Relaxed structures: Fm-3m HfB12(110) on F-43m ZnS(110)

1 cell of HfB12(110) on 2 of ZnS(110), with [1-10] along [001]; the film is strained by +3.1% and +3.1% in the plane and −0.7% along its normal. The learned potential PET-MAD placed the film on the substrate, for up to three pairs of terminations. DFT then relaxed up to 6 Å on each side of the interface, with the rest of the substrate held and the rest of the film rigid, and the same atoms of each slab alone.

The interface (48 B, 4 Hf, 20 S and 20 Zn atoms), relaxed in r2SCAN+rVV10:
92
Lattice="0 5.3705 0 -7.595 0 0 0 0 43.2" pbc="T T F"
S -3.799 4.121 7.463
S -0.002 4.121 7.463
Zn -5.699 3.067 8.029
Zn -1.902 3.067 8.029
Zn -7.593 5.366 9.404
Zn -3.796 5.366 9.404
S -5.695 1.343 9.505
S -1.898 1.343 9.505
Zn -5.695 2.696 11.411
Zn -1.898 2.696 11.411
S -7.594 4.047 11.362
S -3.796 4.047 11.362
Zn -3.798 0 13.282
Zn 0 0 13.282
S -5.696 1.343 13.282
S -1.899 1.343 13.282
Zn -5.696 2.685 15.181
Zn -1.899 2.685 15.181
S -3.798 4.028 15.181
S 0 4.028 15.181
Zn -3.798 0 17.08
Zn 0 0 17.08
S -5.696 1.343 17.08
S -1.899 1.343 17.08
Zn -5.696 2.685 18.978
Zn -1.899 2.685 18.978
S -3.798 4.028 18.978
S 0 4.028 18.978
S -5.698 1.286 20.795
Zn -3.768 0.003 20.884
Zn -0.033 0.001 20.873
S -1.897 1.371 20.938
Zn -5.726 2.721 22.567
S -3.777 3.986 22.748
S -7.59 4.069 22.777
Zn -1.846 2.666 22.883
S -5.765 1.425 24.444
Zn -4.358 4.791 24.805
Zn -7.247 4.989 24.932
S -1.804 1.807 25.195
B -5.079 2.542 25.811
B -3.315 2.681 26.004
B -1.452 0.115 26.063
B -5.832 4.046 26.272
B -2.91 4.415 26.379
B -4.338 5.347 26.953
Hf -0.624 3.655 27.129
B -4.3 1.736 27.162
B -5.815 2.71 27.494
B -2.952 2.756 27.723
B -0.742 0.553 27.759
B -5.572 4.435 27.91
B -3.317 4.463 28.07
B -7.171 1.755 28.42
B -1.701 1.796 28.544
B -4.425 3.128 28.636
B -6.862 5.328 28.686
B -2.072 0.009 28.859
B -0.634 4.421 29.51
B -0.596 2.665 29.576
Hf -4.454 0.642 29.758
B -6.923 1.657 30.336
B -4.404 3.319 30.346
B -1.913 1.651 30.398
B -6.924 5.225 30.433
B -1.913 5.215 30.534
B -5.697 2.501 31.188
B -5.724 4.305 31.226
B -0.632 0.716 31.289
B -3.089 2.52 31.321
B -3.122 4.303 31.286
Hf -0.468 3.422 32.046
B -4.409 1.603 32.088
B -4.439 5.225 32.054
B -0.693 0.677 32.938
B -5.729 2.526 32.928
B -5.708 4.359 32.993
B -3.279 4.332 33.124
B -3.19 2.473 33.181
B -6.973 1.694 33.725
B -6.922 5.291 33.741
B -2.075 5.243 33.876
B -1.854 1.61 34.008
B -4.553 3.358 34.036
Hf -4.629 0.752 34.287
B -0.626 4.434 34.615
B -0.494 2.783 34.671
B -5.431 2.771 35.303
B -1.597 0.251 35.45
B -7.38 0.281 35.452
B -6.779 1.879 35.552
B -0.906 1.615 35.778

The strained slab of Fm-3m HfB12(110) alone (48 B and 4 Hf atoms), relaxed in r2SCAN+rVV10:
52
Lattice="0 5.3705 0 -7.595 0 0 0 0 23.04" pbc="T T F"
B -4.97 2.946 6.586
B -3.957 4.366 6.631
B -3.274 2.944 6.85
B -5.844 4.341 6.907
B -7.156 5.337 7.18
B -4.548 0.142 7.58
B -4.424 1.794 7.602
Hf -0.823 3.403 7.905
B -0.569 0.663 8.262
B -5.778 2.823 8.289
B -3.226 4.307 8.406
B -3.071 2.538 8.516
B -5.561 4.514 8.66
B -6.995 1.82 9.124
B -1.942 5.167 9.201
B -1.827 1.641 9.254
B -4.388 3.344 9.384
B -6.852 5.366 9.369
B -0.597 2.589 10.199
B -0.64 4.327 10.156
Hf -4.199 0.753 10.256
B -6.855 1.616 10.936
B -4.374 3.415 11.017
B -1.928 5.227 11.026
B -1.881 1.659 11.065
B -6.95 5.189 11.09
B -5.673 2.526 11.797
B -5.699 4.33 11.835
B -0.608 0.741 11.898
B -3.065 2.545 11.93
B -3.098 4.329 11.895
B -4.385 1.628 12.697
Hf -0.443 3.448 12.656
B -4.415 5.25 12.663
B -0.668 0.702 13.547
B -5.704 2.551 13.538
B -5.684 4.384 13.602
B -3.255 4.358 13.733
B -3.166 2.498 13.791
B -6.949 1.72 14.335
B -6.897 5.316 14.351
B -2.05 5.268 14.485
B -1.83 1.635 14.617
B -4.528 3.384 14.645
Hf -4.605 0.777 14.897
B -0.602 4.46 15.224
B -0.469 2.809 15.28
B -5.407 2.796 15.912
B -7.355 0.306 16.061
B -1.573 0.276 16.059
B -6.755 1.904 16.162
B -0.881 1.64 16.388

The interface (48 B, 4 Hf, 20 S and 20 Zn atoms), relaxed in r2SCAN+rVV10:
92
Lattice="0 5.3705 0 -7.595 0 0 0 0 40.96" pbc="T T F"
S -3.799 4.121 6.558
S -0.002 4.121 6.558
Zn -5.699 3.067 7.123
Zn -1.902 3.067 7.123
Zn -7.593 5.366 8.498
Zn -3.796 5.366 8.498
S -5.695 1.343 8.6
S -1.898 1.343 8.6
Zn -5.695 2.696 10.506
Zn -1.898 2.696 10.506
S -7.594 4.047 10.457
S -3.796 4.047 10.457
Zn -3.798 0 12.377
Zn 0 0 12.377
S -5.696 1.343 12.377
S -1.899 1.343 12.377
Zn -5.696 2.685 14.276
Zn -1.899 2.685 14.276
S -3.798 4.028 14.276
S 0 4.028 14.276
Zn -3.798 0 16.174
Zn 0 0 16.174
S -5.696 1.343 16.174
S -1.899 1.343 16.174
Zn -5.696 2.685 18.073
Zn -1.899 2.685 18.073
S -3.798 4.028 18.073
S 0 4.028 18.073
S -1.898 1.312 19.92
S -5.695 1.344 20.009
Zn -7.58 5.367 19.98
Zn -3.811 5.367 19.98
Zn -1.897 2.786 21.705
Zn -5.695 2.681 21.897
S -7.558 4.02 21.872
S -3.831 4.02 21.872
S -1.896 1.361 23.448
Zn -3.533 5.164 23.909
Zn -0.258 5.165 23.909
S -5.693 1.09 24.038
B -1.894 1.714 25.388
Hf -5.689 3.469 25.662
B -1.891 5.308 25.718
B -3.376 4.369 25.901
B -0.41 4.368 25.9
B -5.691 1.042 25.993
B -3.211 2.654 26.035
B -0.575 2.653 26.032
B -1.893 3.884 26.777
B -6.79 5.325 26.83
B -4.588 5.327 26.833
B -6.981 1.804 26.917
B -4.401 1.805 26.919
B -5.692 2.728 27.904
B -5.692 4.469 27.92
Hf -1.909 1.082 27.972
B -1.895 3.728 28.495
B -7.009 0.069 28.642
B -4.376 0.07 28.643
B -7.007 1.863 28.695
B -4.378 1.863 28.696
B -3.13 2.78 29.412
B -0.662 2.778 29.41
B -3.153 4.599 29.441
B -0.637 4.598 29.441
B -5.693 0.925 29.533
B -1.895 0.143 30.325
B -1.896 1.877 30.325
Hf -5.694 3.698 30.321
B -5.693 0.964 31.186
B -3.184 2.797 31.204
B -0.608 2.797 31.203
B -3.168 4.614 31.237
B -0.624 4.614 31.238
B -6.987 1.91 31.972
B -4.396 1.909 31.975
B -7.026 0.129 32.104
B -4.361 0.128 32.104
B -1.897 3.684 32.177
Hf -1.895 1.002 32.612
B -5.693 4.532 32.831
B -5.693 2.769 32.98
B -7.166 1.964 33.733
B -4.221 1.967 33.739
B -1.9 4.331 33.894
B -6.633 0.111 33.986
B -4.76 0.111 33.987
B -2.758 2.841 34.153
B -1.031 2.845 34.157
B -3.458 4.535 34.312
B -0.341 4.535 34.315
B -5.694 1.563 34.406

The strained slab of Fm-3m HfB12(110) alone (48 B and 4 Hf atoms), relaxed in r2SCAN+rVV10:
52
Lattice="0 5.3705 0 -7.595 0 0 0 0 22.4" pbc="T T F"
B -1.905 1.576 6.785
Hf -5.697 3.388 6.769
B -1.895 5.298 6.916
B -5.694 1.122 7.119
B -3.35 4.352 7.106
B -0.446 4.351 7.106
B -3.173 2.685 7.205
B -0.625 2.683 7.215
B -6.722 5.321 7.919
B -4.667 5.321 7.917
B -1.897 3.852 8.011
B -7.023 1.755 8.109
B -4.365 1.755 8.107
B -5.694 2.678 9.032
B -5.693 4.43 9.055
Hf -1.89 1.034 9.233
B -1.895 3.691 9.719
B -7.006 0.047 9.793
B -4.378 0.048 9.791
B -7.011 1.835 9.876
B -4.373 1.835 9.873
B -3.146 2.757 10.626
B -0.644 2.757 10.627
B -3.165 4.572 10.637
B -0.625 4.572 10.638
B -5.692 0.915 10.719
B -1.895 0.106 11.53
B -1.896 1.84 11.53
Hf -5.694 3.662 11.526
B -5.692 0.928 12.391
B -3.184 2.761 12.409
B -0.608 2.761 12.408
B -3.168 4.578 12.442
B -0.624 4.578 12.443
B -6.987 1.873 13.177
B -4.396 1.872 13.18
B -7.025 0.092 13.309
B -4.36 0.091 13.309
B -1.896 3.647 13.382
Hf -1.895 0.965 13.817
B -5.693 4.496 14.036
B -5.692 2.732 14.185
B -7.166 1.927 14.938
B -4.221 1.931 14.944
B -1.9 4.294 15.099
B -6.633 0.074 15.191
B -4.76 0.075 15.192
B -2.758 2.804 15.357
B -1.03 2.808 15.362
B -3.457 4.498 15.517
B -0.341 4.498 15.52
B -5.693 1.526 15.61

The interface (48 B, 4 Hf, 20 S and 20 Zn atoms), relaxed in r2SCAN+rVV10:
92
Lattice="0 5.3705 0 -7.595 0 0 0 0 43.2" pbc="T T F"
S -3.799 4.121 7.605
S -0.002 4.121 7.605
Zn -5.699 3.067 8.17
Zn -1.902 3.067 8.17
Zn -7.593 5.366 9.545
Zn -3.796 5.366 9.545
S -5.695 1.343 9.647
S -1.898 1.343 9.647
S -7.594 4.047 11.504
S -3.796 4.047 11.504
Zn -5.695 2.696 11.553
Zn -1.898 2.696 11.553
Zn -3.798 0 13.424
Zn 0 0 13.424
S -5.696 1.343 13.424
S -1.899 1.343 13.424
Zn -5.696 2.685 15.323
Zn -1.899 2.685 15.323
S -3.798 4.028 15.323
S 0 4.028 15.323
Zn -3.798 0 17.221
Zn 0 0 17.221
S -5.696 1.343 17.221
S -1.899 1.343 17.221
Zn -5.696 2.685 19.12
Zn -1.899 2.685 19.12
S -3.798 4.028 19.12
S 0 4.028 19.12
Zn -7.594 0.029 20.979
Zn -3.797 0 21.028
S -5.69 1.344 21.025
S -1.904 1.344 21.024
S -7.593 4.049 22.841
Zn -5.726 2.709 22.913
Zn -1.866 2.709 22.912
S -3.796 3.978 22.902
S -5.652 1.288 24.767
S -1.938 1.288 24.766
Zn -3.795 5.216 24.815
Zn -7.593 5.112 24.905
B -5.347 1.789 26.586
B -2.245 1.789 26.585
B -7.593 4.184 26.715
B -4.639 0.007 27.009
B -2.951 0.007 27.009
B -6.566 2.776 27.32
B -1.024 2.775 27.319
B -3.796 1.506 27.384
B -6.114 4.561 27.591
B -1.476 4.561 27.59
B -7.593 0.08 28.207
B -7.592 1.84 28.358
Hf -3.794 3.668 28.666
B -3.796 1.197 29.161
B -6.334 2.86 29.184
B -1.256 2.86 29.184
B -6.296 4.662 29.312
B -1.295 4.661 29.312
B -5.066 0.181 30.079
B -2.525 0.181 30.077
B -5.129 1.995 30.062
B -2.461 1.995 30.061
B -7.593 3.778 30.119
B -3.795 2.864 30.924
B -3.795 4.625 30.936
Hf -0.001 1.032 30.989
B -7.591 3.76 31.812
B -5.055 0.16 31.866
B -2.534 0.161 31.863
B -5.057 1.977 31.864
B -2.533 1.976 31.863
B -6.258 2.866 32.666
B -1.329 2.866 32.662
B -6.257 4.648 32.673
B -1.33 4.649 32.667
B -3.795 1.066 32.788
Hf -3.788 3.752 33.263
B 0.001 0.204 33.399
B -7.592 1.949 33.399
B -3.796 1.047 34.538
B -6.385 2.846 34.46
B -1.207 2.843 34.459
B -6.415 4.686 34.476
B -1.18 4.685 34.474
B 0 3.737 35.295
B -5.225 0.236 35.372
B -2.368 0.233 35.376
B -5.21 1.93 35.367
B -2.381 1.928 35.372
Hf -0.003 1.097 35.622
B -3.795 2.861 35.626
B -3.799 4.678 35.609

The strained slab of Fm-3m HfB12(110) alone (48 B and 4 Hf atoms), relaxed in r2SCAN+rVV10:
52
Lattice="0 5.3705 0 -7.595 0 0 0 0 22.4" pbc="T T F"
B -5.273 0.421 6.804
B -2.315 0.423 6.801
B -4.673 2.005 6.757
B -2.916 2.006 6.756
B -7.592 3.385 6.867
B -1.087 4.739 7.25
B -6.503 4.739 7.25
B -6.075 2.886 7.414
B -1.514 2.886 7.414
B -3.794 0.667 7.568
B -7.592 2.05 8.107
B -7.592 0.306 8.255
Hf -3.792 3.831 8.454
B -3.796 0.887 9.247
B -6.263 2.877 9.186
B -1.325 2.876 9.187
B -6.384 4.697 9.169
B -1.205 4.695 9.168
B -5.185 0.168 10.047
B -2.405 0.167 10.044
B -5.064 1.969 10.01
B -2.525 1.968 10.009
B -7.592 3.66 10.037
B -3.795 2.898 10.847
B -3.795 4.665 10.811
Hf -0.007 1.102 10.995
B -5.055 0.157 11.808
B -2.534 0.158 11.804
B -5.056 1.974 11.806
B -2.532 1.973 11.804
B -7.591 3.757 11.754
B -6.258 2.863 12.607
B -1.329 2.862 12.604
B -6.256 4.644 12.615
B -1.329 4.646 12.609
B -3.794 1.063 12.729
Hf -3.787 3.749 13.204
B -7.594 0.201 13.341
B -7.591 1.946 13.341
B -6.384 2.842 14.402
B -1.206 2.84 14.401
B -6.414 4.683 14.418
B -1.179 4.681 14.416
B -3.795 1.044 14.48
B -7.594 3.734 15.237
B -5.224 0.233 15.313
B -2.367 0.23 15.318
B -5.21 1.927 15.309
B -2.38 1.925 15.314
Hf -0.002 1.093 15.564
B -3.795 2.857 15.568
B -3.798 4.675 15.55
